Relaxed structures: Imm2 SrSi6N8(100) on R-3m BaNiF6(11-20)

2 cells of SrSi6N8(100) on 3 of BaNiF6(11-20), with [001] along [1-10-1]; the film is strained by +0.1% and −2.7% in the plane and +1.1% along its normal. The learned potential PET-MAD placed the film on the substrate, for up to three pairs of terminations. DFT then relaxed up to 6 Å on each side of the interface, with the rest of the substrate held and the rest of the film rigid, and the same atoms of each slab alone.

The interface (15 Ba, 90 F, 80 N, 15 Ni, 60 Si and 10 Sr atoms), relaxed in r2SCAN+rVV10:
270
Lattice="4.777 0 0 0.4502 18.1665 0 0 0 51.84" pbc="T T F"
F 2.76 3.671 6.536
F 1.318 9.726 6.536
F 4.653 15.782 6.536
F 0.537 2.413 6.561
F 3.872 8.469 6.561
F 2.43 14.524 6.561
F 2.445 1.426 7.726
F 1.002 7.481 7.726
F 4.337 13.537 7.726
Ni 1.667 3.034 7.761
F 0.89 4.644 7.762
Ni 5.002 9.09 7.761
F 4.225 10.699 7.762
Ni 3.559 15.146 7.761
F 2.783 16.755 7.762
Ba 0 0.008 7.907
Ba 3.334 6.064 7.907
Ba 1.892 12.119 7.907
F 0.564 2.427 9.048
F 2.806 3.627 9.025
F 3.898 8.482 9.048
F 1.363 9.682 9.025
F 2.456 14.538 9.048
F 4.698 15.738 9.025
F 3.508 0.594 10.25
F 2.066 6.649 10.25
F 0.624 12.705 10.25
F 4.588 5.481 10.258
F 3.146 11.537 10.258
F 1.704 17.592 10.258
Ni 2.387 0.004 11.499
F 1.643 1.617 11.496
Ba 4.054 3.031 11.458
F 1.69 4.447 11.478
Ni 0.945 6.06 11.499
F 0.201 7.672 11.496
Ba 2.612 9.086 11.458
F 5.024 10.503 11.478
Ni 4.279 12.115 11.499
F 3.535 13.728 11.496
Ba 1.17 15.142 11.458
F 3.582 16.558 11.478
F 3.526 0.583 12.734
F 4.586 5.472 12.734
F 2.084 6.639 12.734
F 3.144 11.528 12.734
F 0.641 12.694 12.734
F 1.702 17.583 12.734
F 0.53 2.445 13.881
F 2.805 3.611 13.881
F 3.865 8.5 13.881
F 1.362 9.666 13.881
F 2.423 14.556 13.881
F 4.697 15.722 13.881
Ba 0 0 15.12
F 2.409 1.41 15.12
Ni 1.667 3.028 15.12
F 0.926 4.645 15.12
Ba 3.335 6.056 15.12
F 0.966 7.466 15.12
Ni 0.225 9.083 15.12
F 4.261 10.701 15.12
Ba 1.893 12.111 15.12
F 4.301 13.521 15.12
Ni 3.56 15.139 15.12
F 2.819 16.756 15.12
F 0.53 2.445 16.358
F 2.805 3.611 16.358
F 3.865 8.5 16.358
F 1.362 9.666 16.358
F 2.423 14.556 16.358
F 4.697 15.722 16.358
F 3.526 0.583 17.505
F 4.586 5.472 17.505
F 2.084 6.639 17.505
F 3.144 11.528 17.505
F 0.641 12.694 17.505
F 1.702 17.583 17.505
Ba 4.056 3.05 18.642
Ba 2.625 9.055 18.562
Ni 2.405 0.002 18.735
F 0.293 10.381 18.668
Ni 4.345 12.016 18.743
F 1.604 1.614 18.793
F 1.72 4.438 18.784
Ni 0.944 6.054 18.766
F 4.944 7.671 18.817
Ba 1.266 15.047 18.797
F 3.661 16.573 18.77
F 3.622 13.634 18.874
F 0.819 12.497 19.9
F 3.539 0.692 19.978
F 4.598 5.413 20.045
F 2.096 6.71 19.992
F 3.272 11.312 20.017
F 1.784 17.519 20.007
F 2.391 14.339 21.209
F 4.864 15.457 21.236
F 1.716 3.654 21.639
F 4.401 12.953 22.066
Ba 5.194 18.082 22.077
Ba 3.153 5.965 22.229
Ba 1.926 11.861 22.308
F 4.608 9.92 22.371
Ni 3.821 14.602 22.424
F 0.842 7.345 22.585
F 4.569 2.385 22.675
F 2.325 0.454 23.119
F 3.451 16.238 23.061
Ni 1.178 3.301 23.328
F 2.838 13.861 23.685
F 3.368 8.048 23.75
Ni 4.97 8.889 23.791
F 2.668 4.078 23.857
F 1.641 9.889 24.162
F 0.967 5.9 24.737
F 1.188 15.685 24.741
F 0.375 0.569 24.995
N 0.455 3.353 25.052
N 0.645 12.972 25.08
Sr 2.996 17.355 25.119
F 3.93 10.626 25.218
F 0.34 8.225 25.537
Si 0.209 4.911 25.73
Si 0.525 14.531 25.713
Si 4.696 1.946 25.803
N 3.45 5.541 25.943
N 3.065 1.667 25.951
Si 4.678 11.837 26.026
N 3.809 15.207 26.034
Sr 2.682 8.44 26.054
N 3.32 12.554 26.859
Si 3.043 14.267 27.148
N 0.911 10.869 27.179
N 0.977 5.029 27.334
Si 2.629 5.207 27.278
N 1.357 14.552 27.268
N 0.684 1.775 27.382
Si 2.346 1.774 27.376
Si 2.252 11.773 27.882
N 3.307 5.261 28.809
Si 4.991 10.967 28.813
Si 0.585 14.157 28.784
N 3.644 14.341 28.807
N 3.093 1.712 28.872
N 3.298 10.805 28.88
Si 4.82 1.976 29.013
Si 0.239 4.915 28.964
N 2.922 8.012 29
N 1.092 12.492 29.093
N 3.205 17.089 29.055
N 0.406 3.442 29.703
Si 2.889 15.623 29.735
Si 2.421 0.347 29.787
Si 2.602 6.562 29.755
Si 2.634 9.454 29.763
N 0.955 9.888 29.943
N 0.758 0.75 29.968
N 0.94 6.141 29.952
N 1.234 15.139 30.016
Si 0.033 0.074 31.353
N 3.155 0.604 31.353
Sr 2.588 3.456 31.353
N 3.293 6.302 31.354
Si 0.181 6.81 31.355
Si 0.259 9.158 31.353
N 3.38 9.687 31.353
Sr 2.813 12.54 31.353
N 3.518 15.385 31.354
Si 0.406 15.894 31.355
N 0.771 0.678 32.795
N 0.906 6.194 32.8
N 0.996 9.761 32.795
N 1.131 15.277 32.8
Si 2.468 0.364 32.956
N 0.498 3.434 33.01
Si 2.607 6.525 32.965
Si 2.693 9.447 32.956
N 0.723 12.517 33.01
Si 2.832 15.608 32.965
Si 0.104 1.981 33.718
Si 0.192 4.905 33.724
N 2.999 7.978 33.673
Si 0.329 11.064 33.718
Si 0.417 13.988 33.724
N 3.224 17.061 33.673
N 3.181 1.652 33.884
N 3.272 5.22 33.886
N 3.406 10.735 33.884
N 3.497 14.303 33.886
N 0.792 1.76 35.328
Si 2.457 2.269 35.329
Si 2.535 4.616 35.328
N 0.879 5.145 35.327
Sr 0.312 7.998 35.328
N 1.017 10.844 35.328
Si 2.682 11.352 35.329
Si 2.76 13.699 35.328
N 1.104 14.228 35.327
Sr 0.538 17.081 35.328
N 3.182 1.652 36.775
N 3.272 5.219 36.77
N 3.407 10.736 36.775
N 3.497 14.303 36.77
Si 0.105 1.983 36.939
Si 0.192 4.905 36.931
Si 0.331 11.066 36.939
Si 0.417 13.989 36.931
N 2.999 7.976 36.985
N 3.224 17.059 36.985
N 0.498 3.436 37.647
N 0.723 12.519 37.647
Si 2.467 0.363 37.699
Si 2.605 6.522 37.692
Si 2.693 9.446 37.699
Si 2.83 15.605 37.692
N 0.771 0.679 37.86
N 0.905 6.194 37.859
N 0.996 9.762 37.86
N 1.13 15.277 37.859
Si 0.033 0.074 39.302
N 3.155 0.604 39.302
Sr 2.588 3.456 39.302
N 3.293 6.302 39.303
Si 0.181 6.81 39.304
Si 0.259 9.158 39.302
N 3.38 9.687 39.302
Sr 2.813 12.54 39.302
N 3.518 15.385 39.303
Si 0.406 15.894 39.304
N 0.772 0.67 40.742
N 0.997 9.754 40.742
N 0.897 6.207 40.755
N 1.123 15.291 40.755
Si 2.473 0.387 40.901
Si 2.605 6.499 40.907
Si 2.698 9.47 40.901
Si 2.83 15.583 40.907
N 0.539 3.436 40.993
N 0.764 12.519 40.993
N 2.943 7.977 41.629
N 3.168 17.06 41.629
Si 0.126 1.977 41.666
Si 0.198 4.909 41.674
Si 0.351 11.06 41.666
Si 0.423 13.992 41.674
N 3.2 1.667 41.816
N 3.27 5.198 41.82
N 3.425 10.751 41.816
N 3.495 14.281 41.82
Sr 0.223 8.005 43.051
Sr 0.448 17.088 43.051
N 0.863 1.684 43.275
N 0.917 5.204 43.285
N 1.088 10.768 43.275
N 1.142 14.287 43.285
Si 2.539 2.182 43.373
Si 2.588 4.701 43.376
Si 2.764 11.265 43.373
Si 2.813 13.784 43.376
N 3.308 1.323 44.634
N 3.349 5.544 44.647
N 3.533 10.407 44.634
N 3.574 14.627 44.647
Si 4.734 2.127 44.676
Si 4.773 4.744 44.676
Si 4.96 11.21 44.676
Si 4.998 13.827 44.676
N 0.531 3.428 45.49
N 0.756 12.511 45.49

The strained slab of Imm2 SrSi6N8(100) alone (80 N, 60 Si and 10 Sr atoms), relaxed in r2SCAN+rVV10:
150
Lattice="4.777 0 0 0.4502 18.1665 0 0 0 33.6" pbc="T T F"
N 0.446 3.363 6.603
N 0.671 12.446 6.603
Si 4.75 4.682 7.444
Si 4.929 11.15 7.45
Si 4.975 13.765 7.444
N 3.299 1.217 7.521
Si 4.704 2.067 7.45
N 3.34 5.518 7.504
N 3.524 10.301 7.521
N 3.565 14.601 7.505
Si 2.58 4.632 8.747
Si 2.805 13.715 8.747
Si 2.528 2.123 8.75
N 0.905 5.102 8.844
Si 2.753 11.207 8.75
N 1.13 14.186 8.844
N 0.848 1.662 8.858
N 1.073 10.745 8.858
Sr 4.875 7.956 8.972
Sr 5.1 17.04 8.972
N 3.186 1.615 10.315
N 3.257 5.13 10.309
N 3.411 10.698 10.315
N 3.482 14.213 10.309
Si 0.114 1.922 10.469
Si 0.186 4.846 10.46
N 2.938 7.917 10.498
Si 0.339 11.005 10.469
Si 0.411 13.929 10.46
N 3.163 17 10.498
Si 2.457 0.328 11.218
N 0.519 3.377 11.159
Si 2.59 6.437 11.213
Si 2.682 9.411 11.218
N 0.744 12.46 11.159
Si 2.815 15.521 11.213
N 0.759 0.612 11.389
N 0.886 6.142 11.378
N 0.984 9.695 11.389
N 1.111 15.225 11.378
Si 0.018 0.013 12.825
N 3.14 0.542 12.825
Sr 2.573 3.395 12.825
N 3.278 6.241 12.826
Si 4.943 6.749 12.827
Si 0.243 9.096 12.825
N 3.365 9.626 12.825
Sr 2.798 12.478 12.825
N 3.503 15.324 12.826
Si 5.168 15.832 12.827
N 0.756 0.617 14.267
N 0.891 6.133 14.272
N 0.981 9.7 14.267
N 1.116 15.216 14.272
Si 2.453 0.303 14.428
Si 2.592 6.464 14.437
Si 2.678 9.386 14.428
Si 2.817 15.547 14.437
N 0.482 3.373 14.482
N 0.708 12.456 14.482
N 2.984 7.917 15.145
N 3.209 17 15.145
Si 0.089 1.919 15.19
Si 0.176 4.844 15.196
Si 0.314 11.003 15.19
Si 0.402 13.927 15.196
N 3.166 1.591 15.356
N 3.257 5.159 15.358
N 3.391 10.674 15.356
N 3.482 14.242 15.358
N 0.777 1.699 16.8
Si 2.442 2.208 16.801
Si 2.519 4.555 16.799
N 0.864 5.084 16.799
Sr 0.297 7.937 16.799
N 1.002 10.782 16.8
Si 2.667 11.291 16.801
Si 2.744 13.638 16.799
N 1.089 14.167 16.799
Sr 0.522 17.02 16.799
N 3.167 1.591 18.247
N 3.257 5.158 18.242
N 3.392 10.674 18.247
N 3.482 14.241 18.242
Si 0.09 1.922 18.411
Si 0.177 4.844 18.403
Si 0.316 11.005 18.411
Si 0.402 13.928 18.403
N 2.984 7.914 18.457
N 3.209 16.997 18.457
N 0.483 3.375 19.119
N 0.708 12.458 19.119
Si 2.452 0.302 19.171
Si 2.59 6.461 19.164
Si 2.678 9.385 19.171
Si 2.815 15.544 19.164
N 0.756 0.617 19.332
N 0.89 6.133 19.331
N 0.981 9.701 19.332
N 1.115 15.216 19.331
Si 0.018 0.013 20.774
N 3.14 0.542 20.774
Sr 2.573 3.395 20.774
N 3.278 6.241 20.775
Si 4.943 6.749 20.776
Si 0.243 9.096 20.774
N 3.365 9.626 20.774
Sr 2.798 12.478 20.774
N 3.503 15.324 20.775
Si 5.168 15.832 20.776
N 0.757 0.609 22.214
N 0.882 6.146 22.227
N 0.982 9.692 22.214
N 1.107 15.229 22.227
Si 2.458 0.326 22.373
Si 2.59 6.438 22.379
Si 2.683 9.409 22.373
Si 2.815 15.521 22.379
N 0.524 3.374 22.465
N 0.749 12.457 22.465
Si 0.111 1.916 23.138
Si 0.183 4.848 23.146
N 2.928 7.915 23.101
Si 0.336 10.999 23.138
Si 0.408 13.931 23.146
N 3.153 16.999 23.101
N 3.185 1.606 23.288
N 3.255 5.137 23.292
N 3.41 10.689 23.288
N 3.48 14.22 23.292
Sr 0.208 7.944 24.523
Sr 0.433 17.027 24.523
N 0.848 1.623 24.747
N 1.073 10.706 24.747
Si 2.524 2.12 24.845
Si 2.573 4.64 24.847
N 0.902 5.142 24.757
Si 2.749 11.204 24.845
Si 2.798 13.723 24.847
N 1.127 14.226 24.757
N 3.293 1.262 26.106
Si 4.719 2.066 26.148
Si 4.758 4.682 26.148
N 3.334 5.483 26.118
N 3.518 10.346 26.106
Si 4.945 11.149 26.148
Si 4.983 13.766 26.148
N 3.559 14.566 26.118
N 0.516 3.366 26.962
N 0.741 12.45 26.962
